Relaxed surfaces of LaGaO3 (Pnma)

Miller indices refer to the conventional cell with roughly a = 5.5 Å, b = 7.8 Å, c = 5.5 Å. A slab's termination, or an adsorbate's site, needn't be the most stable one. Unless it was free, the lattice is the bulk crystal's, which may come from another functional.

A (121) slab (16 Ga, 16 La and 48 O atoms), relaxed in r2SCAN+rVV10 with the first 32 atoms held:
80
Lattice="7.7815 0 0 -0.0394 10.9916 0 0 0 26.2894" pbc="T T F"
O 7.753 4.053 11.436
La 3.968 1.424 11.731
La 0.037 1.453 11.702
O 7.731 9.293 11.691
Ga 1.916 4.132 11.771
Ga 5.807 4.132 11.771
La 3.795 6.811 11.84
La 7.645 6.839 11.811
Ga 1.896 9.627 11.771
Ga 5.787 9.627 11.771
O 3.843 9.962 11.85
O 3.86 4.21 12.106
O 5.997 2.549 12.936
O 1.672 5.719 12.928
O 5.616 8.042 12.939
O 1.628 0.178 12.974
O 6.114 5.331 13.316
O 1.745 2.96 13.353
O 2.087 8.458 13.35
O 6.031 10.781 13.361
O 3.882 1.299 14.184
O 3.86 6.538 14.439
La 3.908 9.69 14.45
Ga 1.936 1.377 14.519
Ga 5.826 1.377 14.519
Ga 1.916 6.873 14.519
Ga 5.807 6.873 14.519
La 0.058 9.661 14.478
La 3.774 4.085 14.559
La 7.705 4.056 14.587
O 7.753 7.208 14.598
O 7.771 1.456 14.854
O 1.962 3.152 8.012
O 5.884 5.118 8.032
O 1.844 8.651 8.054
O 5.837 10.579 8.051
O 3.834 6.798 8.807
La 3.856 4.191 8.895
O 3.844 1.18 8.968
La 7.765 4.136 8.98
La 3.78 9.632 8.97
La 7.68 9.562 9.048
Ga 5.81 1.163 9.068
Ga 1.946 1.596 9.069
O 7.726 1.599 9.079
Ga 5.748 6.68 9.088
Ga 1.935 7.085 9.102
O 7.726 6.927 9.202
O 5.567 2.918 10.102
O 2.01 5.33 10.072
O 5.608 8.425 10.072
O 1.744 10.845 10.077
O 5.959 0.238 10.725
O 2.123 2.548 10.712
O 5.661 5.728 10.728
O 2.127 8.052 10.718
O 5.619 2.961 15.577
O 1.783 5.271 15.564
O 5.576 8.448 15.572
O 2.041 10.772 15.561
O 5.732 0.179 16.217
O 2.175 2.591 16.188
O 5.958 5.655 16.213
O 2.095 8.075 16.218
O -0.024 9.574 17.087
O 0.017 3.91 17.211
Ga 5.797 3.913 17.22
Ga 1.932 4.346 17.221
La 0.023 6.939 17.241
Ga 5.768 9.415 17.187
Ga 1.955 9.82 17.201
La 7.758 1.373 17.309
O 3.898 4.329 17.321
La 3.922 6.868 17.319
La 3.886 1.318 17.395
O 3.869 9.703 17.482
O 1.865 5.922 18.238
O 5.859 7.849 18.236
O 1.858 0.391 18.257
O 5.78 2.356 18.278

A (100) slab (8 Ga, 8 La and 24 O atoms), relaxed in r2SCAN+rVV10:
40
Lattice="5.5163 0 0 0 7.763 0 0 0 26.3588" pbc="T T F"
O 3.81 0.09 8.082
O 3.81 3.791 8.082
O 0.4 1.941 8.944
La 2.895 5.822 8.852
Ga 5.379 0.078 9.125
La 2.808 1.941 9.134
Ga 5.379 3.803 9.125
O 5.343 5.822 9.094
O 1.561 4.107 10.117
O 1.561 7.538 10.117
O 4.362 0.264 10.735
O 4.362 3.618 10.735
La 0.082 5.822 11.601
Ga 2.749 0.02 11.776
O 2.412 1.941 11.752
Ga 2.749 3.862 11.776
O 3.094 5.822 11.765
La 0.006 1.941 12.035
O 1.202 4.133 12.946
O 1.202 7.511 12.946
O 3.96 0.252 13.412
O 3.96 3.63 13.412
La 2.764 5.822 14.324
O 0.336 1.941 14.593
Ga 5.507 3.901 14.583
O 5.17 5.822 14.606
Ga 5.507 7.743 14.583
La 2.84 1.941 14.757
O 1.604 4.145 15.624
O 1.604 7.499 15.624
O 4.319 0.225 16.241
O 4.319 3.656 16.241
Ga 2.621 3.96 17.234
La 0.05 5.822 17.224
Ga 2.621 7.685 17.234
O 2.585 1.941 17.265
O 3.158 5.822 17.415
La 0.137 1.941 17.506
O 1.052 3.972 18.277
O 1.052 7.673 18.277

A (120) slab (16 Ga, 16 La and 48 O atoms), relaxed in r2SCAN+rVV10:
80
Lattice="5.5163 0 0 0 13.4445 0 0 0 27.9875" pbc="T T F"
O 3.558 5.78 7.8
O 1.949 12.499 7.809
La 2.807 1.066 8.504
La 2.709 7.792 8.498
O 5.081 0.893 8.626
O 0.433 7.617 8.626
O 1.408 3.194 8.725
Ga 2.725 4.451 8.666
O 4.115 9.921 8.718
Ga 2.793 11.173 8.669
O 4.091 3.489 9.511
O 1.432 10.203 9.515
Ga 0.024 2.245 9.912
La 5.367 5.66 9.916
Ga 5.49 8.967 9.914
La 0.15 12.377 9.916
O 2.221 5.571 10.123
O 3.297 12.295 10.122
O 1.508 1.015 10.532
O 3.999 7.745 10.526
O 4.194 1.294 11.154
O 1.311 8.008 11.161
O 5.101 10.084 11.547
O 0.413 3.358 11.55
Ga 2.808 0.007 11.658
La 2.788 3.326 11.699
Ga 2.708 6.729 11.659
La 2.726 10.042 11.704
O 4.202 5.499 12.087
O 1.324 12.212 12.092
O 1.447 5.73 12.744
O 4.08 12.463 12.74
Ga 0.011 4.495 13.15
Ga 5.504 11.217 13.148
O 2.368 1.13 13.22
La 5.499 1.125 13.171
La 0.017 7.84 13.179
O 3.148 7.855 13.218
O 4.114 3.259 13.755
O 1.391 9.972 13.76
O 1.355 3.464 14.233
O 4.149 10.195 14.227
Ga 2.769 2.228 14.838
La 2.741 5.598 14.816
O 5.126 5.593 14.767
Ga 2.746 8.95 14.839
O 0.389 12.313 14.77
La 2.775 12.327 14.809
O 4.205 0.993 15.243
O 1.322 7.704 15.248
O 1.444 1.224 15.9
O 4.083 7.956 15.896
La 0.03 3.397 16.289
Ga 0.05 6.716 16.33
La 5.484 10.126 16.284
Ga 5.466 13.438 16.329
O 3.171 3.365 16.437
O 2.343 10.083 16.441
O 1.436 5.428 16.833
O 4.069 12.16 16.827
O 4.266 5.708 17.456
O 1.24 12.423 17.461
O 4.979 1.152 17.864
O 0.539 7.872 17.865
La 2.609 1.062 18.071
Ga 2.783 4.478 18.076
La 2.909 7.79 18.071
Ga 2.731 11.2 18.074
O 1.333 3.234 18.477
O 4.19 9.964 18.472
Ga 5.483 2.272 19.321
O 4.166 3.529 19.262
Ga 0.035 8.995 19.318
O 1.356 10.246 19.27
O 2.323 5.83 19.362
O 3.192 12.551 19.361
La 0.049 5.657 19.484
La 5.467 12.375 19.489
O 0.8 0.943 20.187
O 4.707 7.668 20.179

A (001) slab (8 Ga, 8 La and 24 O atoms), relaxed in r2SCAN+rVV10:
40
Lattice="5.4884 0 0 0 7.763 0 0 0 26.4189" pbc="T T F"
O 4.5 3.918 8.126
O 4.5 7.727 8.126
O 2.472 1.941 8.76
La 5.447 1.941 9.038
La 0.015 5.822 9.01
Ga 2.906 0.065 9.13
Ga 2.906 3.817 9.13
O 2.62 5.822 9.18
O 1.235 0.116 10.232
O 1.235 3.766 10.232
O 3.901 0.271 10.743
O 3.901 3.61 10.743
O 5.327 5.822 11.45
La 2.57 1.941 11.846
Ga 5.471 3.909 11.831
La 2.769 5.822 11.771
Ga 5.471 7.735 11.831
O 0.084 1.941 12.132
O 1.519 4.15 13.009
O 1.519 7.494 13.009
O 4.263 4.15 13.41
O 4.263 7.494 13.41
O 2.829 1.941 14.287
La 5.315 1.941 14.573
Ga 2.727 3.909 14.588
La 0.025 5.822 14.647
Ga 2.727 7.735 14.588
O 2.583 5.822 14.969
O 1.157 0.271 15.676
O 1.157 3.61 15.676
O 3.979 0.116 16.187
O 3.979 3.766 16.187
O 5.364 5.822 17.239
Ga 0.162 0.065 17.289
Ga 0.162 3.817 17.289
La 2.703 1.941 17.381
La 2.76 5.822 17.409
O 5.216 1.941 17.659
O 1.756 3.918 18.293
O 1.756 7.727 18.293

A (121) slab (24 Ga, 24 La and 72 O atoms), relaxed in r2SCAN+rVV10 with the first 48 atoms held:
120
Lattice="7.7815 0 0 -0.0394 10.9916 0 0 0 31.7852" pbc="T T F"
O 5.997 2.549 12.936
O 1.672 5.719 12.928
O 5.616 8.042 12.939
O 1.628 0.178 12.974
O 6.114 5.331 13.316
O 1.745 2.96 13.353
O 2.087 8.458 13.35
O 6.031 10.781 13.361
O 3.882 1.299 14.184
O 3.86 6.538 14.439
La 3.908 9.69 14.45
Ga 1.936 1.377 14.519
Ga 5.826 1.377 14.519
Ga 1.916 6.873 14.519
Ga 5.807 6.873 14.519
La 0.058 9.661 14.478
La 3.774 4.085 14.559
La 7.705 4.056 14.587
O 7.753 7.208 14.598
O 7.771 1.456 14.854
O 5.583 2.965 15.676
O 1.745 5.288 15.687
O 5.499 8.415 15.722
O 2.087 10.786 15.684
O 5.655 0.205 16.101
O 2.243 2.576 16.064
O 5.997 5.704 16.098
O 2.16 8.027 16.109
O -0.028 9.536 16.932
O -0.011 3.784 17.187
La 0.037 6.935 17.198
La 3.968 6.907 17.226
La 3.834 1.302 17.335
La 7.684 1.33 17.307
Ga 1.936 4.119 17.267
Ga 5.826 4.119 17.267
O 3.882 4.453 17.346
Ga 1.916 9.614 17.267
Ga 5.807 9.614 17.267
O 3.86 9.693 17.601
O 1.711 0.21 18.424
O 5.655 2.533 18.435
O 5.997 8.032 18.432
O 1.628 5.661 18.469
O 2.126 2.949 18.846
O 1.745 8.442 18.849
O 6.114 10.814 18.812
O 6.07 5.272 18.857
O 1.951 3.162 8.025
O 5.857 5.107 8.041
O 5.827 10.582 8.048
O 1.855 8.659 8.057
La 3.841 4.185 8.939
O 3.827 6.8 8.858
O 3.835 1.191 8.969
La 7.747 4.127 8.982
La 3.786 9.639 8.983
La 7.681 9.576 9.034
Ga 5.803 1.165 9.069
Ga 1.938 1.599 9.075
O 7.727 1.571 9.075
Ga 5.747 6.675 9.089
Ga 1.922 7.089 9.099
O 7.716 6.937 9.166
O 5.585 2.909 10.097
O 1.962 5.337 10.073
O 5.627 8.424 10.075
O 1.754 10.842 10.084
O 5.931 0.239 10.726
O 2.104 2.542 10.72
O 5.691 5.735 10.736
O 2.072 8.033 10.732
O 7.745 4.036 11.453
La 0.021 1.434 11.714
La 3.957 1.415 11.734
O 7.722 9.352 11.678
Ga 1.886 4.148 11.769
Ga 5.819 4.122 11.775
La 3.795 6.822 11.839
La 7.67 6.863 11.78
Ga 1.891 9.647 11.757
Ga 5.787 9.606 11.761
O 3.835 9.907 11.797
O 3.853 4.207 12.026
O 3.889 6.785 19.76
La 3.947 4.169 19.946
O 3.907 1.084 19.988
Ga 5.851 1.345 20.029
Ga 1.955 1.386 20.025
La 0.072 4.129 20.005
Ga 5.856 6.843 20.016
Ga 1.923 6.87 20.01
O 0.02 1.64 20.107
La 3.785 9.577 20.051
La 7.721 9.557 20.071
O -0.003 6.956 20.332
O 2.051 5.256 21.05
O 5.67 2.959 21.054
O 5.638 8.45 21.065
O 1.811 10.753 21.059
O 5.988 0.15 21.701
O 2.115 2.567 21.71
O 5.78 5.655 21.712
O 2.157 8.083 21.688
O 0.026 4.055 22.62
Ga 5.82 3.903 22.686
Ga 1.995 4.316 22.696
O 0.015 9.421 22.71
Ga 5.804 9.393 22.71
Ga 1.939 9.827 22.716
La 0.061 1.416 22.751
La 3.956 1.353 22.802
La 3.902 6.806 22.847
La -0.005 6.865 22.803
O 3.907 9.801 22.816
O 3.915 4.191 22.927
O 1.915 0.409 23.737
O 5.887 2.332 23.728
O 1.885 5.885 23.744
O 5.791 7.83 23.76
